Relaxed crystal structures

Ho3Ni6In2 (Im-3m), relaxed in r2SCAN:
{"group": "Im-3m", "cell": {"a": 9.057}, "sites": [["Ho", "12e", 0.2963, 0, 0], ["Ni", "24h", 0, 0.345, 0.345], ["In", "8c", 0.25, 0.25, 0.25]]}

Tb3Ni6Ga2 (Im-3m), relaxed in r2SCAN:
{"group": "Im-3m", "cell": {"a": 8.841}, "sites": [["Tb", "12e", 0.2925, 0, 0], ["Ni", "24h", 0, 0.3358, 0.3358], ["Ga", "8c", 0.25, 0.25, 0.25]]}

Lu3Ni6Al2 (Im-3m), relaxed in r2SCAN:
{"group": "Im-3m", "cell": {"a": 8.736}, "sites": [["Lu", "12e", 0.2924, 0, 0], ["Ni", "24h", 0, 0.3349, 0.3349], ["Al", "8c", 0.25, 0.25, 0.25]]}
